Relaxed structures from a DFT study of HCHO adsorbed on Si-terminated ZrSi2(021) (axes c < a < b)

They can include metastable forms and reference structures, such as a clean host or a free molecule. Learned potentials proposed many of the starting structures, and made any amorphous part.

A slab (CH2OSi36Zr18), relaxed in rev-vdW-DF2 with the first 30 atoms held:
58
Lattice="9.9472 0 0 -3.7619 9.2084 0 0 0 25" pbc="T T F"
Si 2.498 0.55 6
Si 4.559 3.619 6
Si 6.621 6.689 6
Si 7.399 1.712 6.352
Si -0.487 4.781 6.352
Si 1.575 7.851 6.352
Zr 9.669 0.187 7.045
Zr 1.783 3.256 7.045
Zr 3.845 6.326 7.045
Zr 4.782 1.242 7.301
Zr 6.844 4.311 7.301
Zr -1.041 7.381 7.301
Si -0.833 2.787 7.994
Si 1.229 5.856 7.994
Si 3.291 8.926 7.994
Si 2.007 0.879 8.345
Si 4.068 3.949 8.345
Si 6.13 7.018 8.345
Si 5.917 2.707 9.291
Si -1.969 5.777 9.291
Si 0.093 8.846 9.291
Si 8.756 0.8 9.642
Si 0.871 3.869 9.642
Si 2.932 6.939 9.642
Zr 3.141 2.345 10.335
Zr 5.202 5.414 10.335
Zr -2.683 8.484 10.335
Zr 6.14 0.33 10.591
Zr 8.202 3.4 10.591
Zr 0.316 6.469 10.591
Si 0.496 1.874 11.293
Si 2.572 4.947 11.284
Si 4.638 8.014 11.295
Si 5.418 3.049 11.652
Si -2.493 6.126 11.661
Si -0.427 9.19 11.656
Si 7.218 1.825 12.607
Si -0.682 4.91 12.589
Si 1.409 7.968 12.58
Si 4.309 6.028 12.94
Si -3.582 9.17 12.933
Si 2.2 2.909 13.043
Zr 4.545 1.381 13.634
Zr -1.309 7.56 13.647
Zr 6.632 4.474 13.667
Zr 1.634 5.577 13.794
Zr -0.428 2.522 13.888
Zr 3.734 8.62 13.883
Si 3.927 4.08 14.398
Si 1.757 0.979 14.563
Si 5.932 7.065 14.644
Si -0.843 5.085 14.931
Si 1.199 8.094 14.91
Si 6.983 1.953 14.95
O 5.873 5.52 15.601
C 4.618 4.929 16.04
H 3.972 5.709 16.475
H 4.86 4.173 16.803

A slab (CH2OSi36Zr18), relaxed in rev-vdW-DF2 with the first 30 atoms held:
58
Lattice="9.9472 0 0 -3.7619 9.2084 0 0 0 25" pbc="T T F"
Si 2.498 0.55 6
Si 4.559 3.619 6
Si 6.621 6.689 6
Si 7.399 1.712 6.352
Si -0.487 4.781 6.352
Si 1.575 7.851 6.352
Zr 9.669 0.187 7.045
Zr 1.783 3.256 7.045
Zr 3.845 6.326 7.045
Zr 4.782 1.242 7.301
Zr 6.844 4.311 7.301
Zr -1.041 7.381 7.301
Si -0.833 2.787 7.994
Si 1.229 5.856 7.994
Si 3.291 8.926 7.994
Si 2.007 0.879 8.345
Si 4.068 3.949 8.345
Si 6.13 7.018 8.345
Si 5.917 2.707 9.291
Si -1.969 5.777 9.291
Si 0.093 8.846 9.291
Si 8.756 0.8 9.642
Si 0.871 3.869 9.642
Si 2.932 6.939 9.642
Zr 3.141 2.345 10.335
Zr 5.202 5.414 10.335
Zr -2.683 8.484 10.335
Zr 6.14 0.33 10.591
Zr 8.202 3.4 10.591
Zr 0.316 6.469 10.591
Si 0.506 1.876 11.277
Si 2.564 4.959 11.293
Si 4.64 8.031 11.277
Si 5.436 3.03 11.627
Si -2.469 6.126 11.644
Si -0.419 9.177 11.644
Si 7.254 1.809 12.585
Si -0.63 4.899 12.6
Si 1.412 7.939 12.6
Si 2.266 2.935 13.034
Si 4.326 6.001 13.034
Si -3.544 9.062 13.012
Zr 4.582 1.352 13.569
Zr 6.667 4.455 13.569
Zr -1.235 7.511 13.63
Zr -0.385 2.476 13.873
Zr 3.747 8.629 13.873
Zr 1.687 5.548 14.145
Si 4.085 3.937 14.394
Si 1.84 0.986 14.532
Si 5.968 7.133 14.533
Si 7.008 1.974 14.921
Si -0.919 5.008 14.929
Si 1.202 8.165 14.929
O 2.29 5.143 15.988
C 3.452 4.364 16.171
H 3.22 3.438 16.732
H 4.221 4.929 16.731

A slab (CH2OSi36Zr18), relaxed in rev-vdW-DF2 with the first 30 atoms held:
58
Lattice="9.9472 0 0 -3.7619 9.2084 0 0 0 25" pbc="T T F"
Si 2.498 0.55 6
Si 4.559 3.619 6
Si 6.621 6.689 6
Si 7.399 1.712 6.352
Si -0.487 4.781 6.352
Si 1.575 7.851 6.352
Zr 9.669 0.187 7.045
Zr 1.783 3.256 7.045
Zr 3.845 6.326 7.045
Zr 4.782 1.242 7.301
Zr 6.844 4.311 7.301
Zr -1.041 7.381 7.301
Si -0.833 2.787 7.994
Si 1.229 5.856 7.994
Si 3.291 8.926 7.994
Si 2.007 0.879 8.345
Si 4.068 3.949 8.345
Si 6.13 7.018 8.345
Si 5.917 2.707 9.291
Si -1.969 5.777 9.291
Si 0.093 8.846 9.291
Si 8.756 0.8 9.642
Si 0.871 3.869 9.642
Si 2.932 6.939 9.642
Zr 3.141 2.345 10.335
Zr 5.202 5.414 10.335
Zr -2.683 8.484 10.335
Zr 6.14 0.33 10.591
Zr 8.202 3.4 10.591
Zr 0.316 6.469 10.591
Si 0.504 1.89 11.309
Si 2.565 4.958 11.309
Si 4.648 8.014 11.315
Si 3.403 0 11.604
Si 5.41 2.989 11.604
Si -2.5 6.134 11.647
Si 7.273 1.789 12.589
Si 1.456 7.938 12.589
Si -0.765 4.969 12.746
Si 2.268 2.931 12.939
Si 4.312 5.992 13.037
Si -3.554 9.089 13.037
Zr 6.484 4.374 13.528
Zr -1.235 7.69 13.529
Zr 4.57 1.385 13.612
Zr 3.754 8.615 13.928
Zr -0.347 2.589 13.969
Zr 1.596 5.482 13.969
Si 1.85 1.041 14.505
Si 3.86 4.033 14.505
Si 6.073 7.057 14.674
Si 7.055 1.986 14.918
Si 1.192 8.066 14.918
Si -1.794 5.658 15.123
O 0.372 4.205 15.356
C -0.509 4.796 16.319
H -0.972 4.019 16.948
H 0.035 5.521 16.945

A slab (CH2OSi36Zr18), relaxed in rev-vdW-DF2 with the first 30 atoms held:
58
Lattice="9.9472 0 0 -3.7619 9.2084 0 0 0 25" pbc="T T F"
Si 2.498 0.55 6
Si 4.559 3.619 6
Si 6.621 6.689 6
Si 7.399 1.712 6.352
Si -0.487 4.781 6.352
Si 1.575 7.851 6.352
Zr 9.669 0.187 7.045
Zr 1.783 3.256 7.045
Zr 3.845 6.326 7.045
Zr 4.782 1.242 7.301
Zr 6.844 4.311 7.301
Zr -1.041 7.381 7.301
Si -0.833 2.787 7.994
Si 1.229 5.856 7.994
Si 3.291 8.926 7.994
Si 2.007 0.879 8.345
Si 4.068 3.949 8.345
Si 6.13 7.018 8.345
Si 5.917 2.707 9.291
Si -1.969 5.777 9.291
Si 0.093 8.846 9.291
Si 8.756 0.8 9.642
Si 0.871 3.869 9.642
Si 2.932 6.939 9.642
Zr 3.141 2.345 10.335
Zr 5.202 5.414 10.335
Zr -2.683 8.484 10.335
Zr 6.14 0.33 10.591
Zr 8.202 3.4 10.591
Zr 0.316 6.469 10.591
Si 0.519 1.9 11.263
Si 2.557 4.928 11.296
Si 4.607 8.003 11.26
Si -2.461 6.087 11.641
Si -0.388 9.188 11.643
Si 5.393 3.035 11.676
Si 7.225 1.803 12.596
Si -0.633 4.875 12.576
Si 1.445 7.965 12.59
Si -3.585 9.119 12.816
Si 2.247 2.975 13.014
Si 4.303 5.971 13.07
Zr -1.201 7.495 13.56
Zr 4.538 1.378 13.692
Zr 6.625 4.424 13.655
Zr -0.408 2.494 13.796
Zr 1.671 5.56 13.878
Zr 3.802 8.65 13.909
Si 6.124 7.112 14.279
Si 1.591 0.676 14.621
Si 3.859 4.033 14.585
Si 7.024 1.986 14.935
Si -0.85 5.019 14.92
Si 1.245 8.109 14.926
O 5.505 8.201 15.531
C -3.471 9.165 16.052
H -0.296 0.763 16.517
H -2.875 8.658 16.828

A slab (CH2OSi36Zr18), relaxed in rev-vdW-DF2 with the first 30 atoms held:
58
Lattice="9.9472 0 0 -3.7619 9.2084 0 0 0 25" pbc="T T F"
Si 2.498 0.55 6
Si 4.559 3.619 6
Si 6.621 6.689 6
Si 7.399 1.712 6.352
Si -0.487 4.781 6.352
Si 1.575 7.851 6.352
Zr 9.669 0.187 7.045
Zr 1.783 3.256 7.045
Zr 3.845 6.326 7.045
Zr 4.782 1.242 7.301
Zr 6.844 4.311 7.301
Zr -1.041 7.381 7.301
Si -0.833 2.787 7.994
Si 1.229 5.856 7.994
Si 3.291 8.926 7.994
Si 2.007 0.879 8.345
Si 4.068 3.949 8.345
Si 6.13 7.018 8.345
Si 5.917 2.707 9.291
Si -1.969 5.777 9.291
Si 0.093 8.846 9.291
Si 8.756 0.8 9.642
Si 0.871 3.869 9.642
Si 2.932 6.939 9.642
Zr 3.141 2.345 10.335
Zr 5.202 5.414 10.335
Zr -2.683 8.484 10.335
Zr 6.14 0.33 10.591
Zr 8.202 3.4 10.591
Zr 0.316 6.469 10.591
Si 0.504 1.873 11.268
Si 2.573 4.956 11.256
Si 4.641 8.038 11.279
Si 5.429 3.036 11.646
Si -0.415 9.177 11.649
Si -2.469 6.13 11.652
Si 7.243 1.819 12.59
Si -0.644 4.897 12.596
Si 1.419 7.936 12.625
Si 2.228 2.882 12.95
Si 4.332 6.045 12.969
Si -3.546 9.073 13.01
Zr 4.554 1.371 13.611
Zr 6.654 4.478 13.62
Zr -1.238 7.526 13.64
Zr -0.391 2.476 13.851
Zr 3.736 8.633 13.875
Zr 1.7 5.5 13.957
Si 4.016 3.979 14.328
Si 1.821 0.999 14.549
Si 5.965 7.134 14.523
Si 7.029 1.976 14.931
Si -0.865 5.017 14.933
Si 1.168 8.133 14.96
O 2.928 4.492 15.597
C 2.735 5.825 16.038
H 3.67 6.39 16.144
H 2.086 5.832 16.921
